Relaxed structures: NaIrS2

In NaIrS2, one S atom in 26 was replaced by As or Sb. All runs used one cell of 52 atoms, in which the atoms and the lattice relaxed.

NaIrS2 (R-3m), relaxed in r2SCAN:
{"group": "R-3m", "cell": {"a": 3.645, "c": 18.512}, "sites": [["Ir", "3b", 0, 0, 0.5], ["Na", "3a", 0, 0, 0], ["S", "6c", 0, 0, 0.2294]]}

NaIrS2 (R-3m), relaxed in r2SCAN+rVV10:
{"group": "R-3m", "cell": {"a": 3.635, "c": 18.331}, "sites": [["Ir", "3b", 0, 0, 0.5], ["Na", "3a", 0, 0, 0], ["S", "6c", 0, 0, 0.23]]}

As substituting for S in NaIrS2 (R-3m), 1 in 26, spin-polarized, relaxed in r2SCAN:
{"group": "R3", "cell": {"a": 13.179, "c": 18.527}, "sites": [["As", "3a", 0, 0, 0.2277], ["Ir", "3a", 0, 0, 0.5002], ["Ir", "9b", 0.0258, 0.4369, 0.1661], ["Ir", "9b", 0.051, 0.8723, 0.8329], ["Ir", "9b", 0.1027, 0.7435, 0.167], ["Ir", "9b", 0.1825, 0.0521, 0.1686], ["Na", "3a", 0, 0, 0.0002], ["Na", "9b", 0.0257, 0.4358, 0.6672], ["Na", "9b", 0.0536, 0.8675, 0.3352], ["Na", "9b", 0.1047, 0.7447, 0.6673], ["Na", "9b", 0.1782, 0.0529, 0.6654], ["S", "3a", 0, 0, 0.7703], ["S", "9b", 0.0237, 0.4337, 0.8957], ["S", "9b", 0.0324, 0.4377, 0.4337], ["S", "9b", 0.0512, 0.8724, 0.1059], ["S", "9b", 0.0516, 0.8717, 0.5623], ["S", "9b", 0.1016, 0.7447, 0.8961], ["S", "9b", 0.1017, 0.7422, 0.4375], ["S", "9b", 0.1791, 0.0513, 0.4375], ["S", "9b", 0.1795, 0.0515, 0.8956]]}

As substituting for S in NaIrS2 (R-3m), 1 in 26, spin-polarized, relaxed in PBEsol:
{"group": "R3", "cell": {"a": 13.159, "c": 18.364}, "sites": [["As", "3a", 0, 0, 0.2289], ["Ir", "3a", 0, 0, 0.5006], ["Ir", "9b", 0.0257, 0.437, 0.1661], ["Ir", "9b", 0.0509, 0.8723, 0.8329], ["Ir", "9b", 0.1026, 0.7437, 0.1669], ["Ir", "9b", 0.1828, 0.0523, 0.1675], ["Na", "3a", 0, 0, 0.0004], ["Na", "9b", 0.0255, 0.436, 0.6673], ["Na", "9b", 0.0533, 0.8679, 0.3353], ["Na", "9b", 0.1048, 0.7443, 0.6674], ["Na", "9b", 0.1785, 0.0528, 0.6653], ["S", "3a", 0, 0, 0.7714], ["S", "9b", 0.0241, 0.4337, 0.8941], ["S", "9b", 0.0327, 0.4378, 0.4351], ["S", "9b", 0.0511, 0.8728, 0.1071], ["S", "9b", 0.0514, 0.8713, 0.5611], ["S", "9b", 0.1016, 0.7422, 0.4387], ["S", "9b", 0.1019, 0.7448, 0.8944], ["S", "9b", 0.1789, 0.0512, 0.4393], ["S", "9b", 0.1794, 0.0514, 0.8943]]}

As substituting for S in NaIrS2 (R-3m), 1 in 26, spin-polarized, relaxed in r2SCAN+rVV10:
{"group": "R3", "cell": {"a": 13.143, "c": 18.345}, "sites": [["As", "3a", 0, 0, 0.7715], ["Ir", "3a", 0, 0, 0.4998], ["Ir", "9b", 0.0258, 0.5898, 0.1663], ["Ir", "9b", 0.0522, 0.1826, 0.8315], ["Ir", "9b", 0.1036, 0.3591, 0.1673], ["Ir", "9b", 0.1787, 0.1277, 0.167], ["Na", "3a", 0, 0, 0.9997], ["Na", "9b", 0.0268, 0.5888, 0.666], ["Na", "9b", 0.053, 0.1782, 0.3346], ["Na", "9b", 0.1027, 0.3591, 0.6661], ["Na", "9b", 0.1861, 0.1324, 0.6649], ["S", "3a", 0, 0, 0.2304], ["S", "9b", 0.0236, 0.5887, 0.4366], ["S", "9b", 0.0262, 0.5912, 0.8965], ["S", "9b", 0.0513, 0.1791, 0.5632], ["S", "9b", 0.0515, 0.1795, 0.1037], ["S", "9b", 0.1003, 0.357, 0.437], ["S", "9b", 0.1044, 0.3657, 0.9003], ["S", "9b", 0.1787, 0.1275, 0.8948], ["S", "9b", 0.18, 0.1283, 0.4371]]}

Sb substituting for S in NaIrS2 (R-3m), 1 in 26, relaxed in r2SCAN:
{"group": "R3", "cell": {"a": 13.212, "c": 18.611}, "sites": [["Ir", "3a", 0, 0, 0.5005], ["Ir", "9b", 0.0255, 0.4379, 0.1657], ["Ir", "9b", 0.0513, 0.8733, 0.8328], ["Ir", "9b", 0.1025, 0.744, 0.1669], ["Ir", "9b", 0.1863, 0.0532, 0.1661], ["Na", "3a", 0, 0, 0.0005], ["Na", "9b", 0.0254, 0.4359, 0.6674], ["Na", "9b", 0.0562, 0.8613, 0.3399], ["Na", "9b", 0.1068, 0.7453, 0.6675], ["Na", "9b", 0.1772, 0.0532, 0.664], ["S", "3a", 0, 0, 0.7701], ["S", "9b", 0.0234, 0.4322, 0.894], ["S", "9b", 0.0371, 0.4386, 0.432], ["S", "9b", 0.0511, 0.8727, 0.1057], ["S", "9b", 0.0512, 0.8709, 0.5619], ["S", "9b", 0.1012, 0.7401, 0.4382], ["S", "9b", 0.1025, 0.746, 0.8947], ["S", "9b", 0.1788, 0.051, 0.4384], ["S", "9b", 0.1795, 0.0518, 0.8953], ["Sb", "3a", 0, 0, 0.2371]]}

Sb substituting for S in NaIrS2 (R-3m), 1 in 26, relaxed in PBEsol:
{"group": "R3", "cell": {"a": 13.191, "c": 18.449}, "sites": [["Ir", "3a", 0, 0, 0.5007], ["Ir", "9b", 0.0256, 0.438, 0.1661], ["Ir", "9b", 0.0514, 0.8733, 0.8331], ["Ir", "9b", 0.1024, 0.7445, 0.1668], ["Ir", "9b", 0.1855, 0.0528, 0.164], ["Na", "3a", 0, 0, 0.0005], ["Na", "9b", 0.0249, 0.4358, 0.6673], ["Na", "9b", 0.056, 0.8612, 0.3405], ["Na", "9b", 0.1067, 0.7449, 0.6674], ["Na", "9b", 0.1776, 0.053, 0.6641], ["S", "3a", 0, 0, 0.7718], ["S", "9b", 0.0243, 0.4326, 0.8922], ["S", "9b", 0.0368, 0.4384, 0.434], ["S", "9b", 0.0507, 0.8706, 0.5606], ["S", "9b", 0.051, 0.8728, 0.1064], ["S", "9b", 0.1012, 0.7399, 0.4399], ["S", "9b", 0.1036, 0.7463, 0.8929], ["S", "9b", 0.1791, 0.051, 0.44], ["S", "9b", 0.1796, 0.052, 0.8943], ["Sb", "3a", 0, 0, 0.2387]]}

Sb substituting for S in NaIrS2 (R-3m), 1 in 26, relaxed in r2SCAN+rVV10:
{"group": "R3", "cell": {"a": 13.175, "c": 18.426}, "sites": [["Ir", "3a", 0, 0, 0.5004], ["Ir", "9b", 0.0255, 0.4379, 0.1657], ["Ir", "9b", 0.0513, 0.8732, 0.8331], ["Ir", "9b", 0.1025, 0.744, 0.1669], ["Ir", "9b", 0.1863, 0.0531, 0.166], ["Na", "3a", 0, 0, 0.0005], ["Na", "9b", 0.0255, 0.436, 0.6674], ["Na", "9b", 0.0565, 0.8611, 0.3397], ["Na", "9b", 0.1065, 0.745, 0.6675], ["Na", "9b", 0.1772, 0.0535, 0.6639], ["S", "3a", 0, 0, 0.7697], ["S", "9b", 0.0233, 0.4322, 0.8946], ["S", "9b", 0.037, 0.4387, 0.4314], ["S", "9b", 0.0511, 0.8728, 0.105], ["S", "9b", 0.0512, 0.8709, 0.5625], ["S", "9b", 0.1013, 0.7398, 0.4376], ["S", "9b", 0.1025, 0.7459, 0.8955], ["S", "9b", 0.1788, 0.0511, 0.4376], ["S", "9b", 0.1797, 0.0519, 0.8962], ["Sb", "3a", 0, 0, 0.238]]}
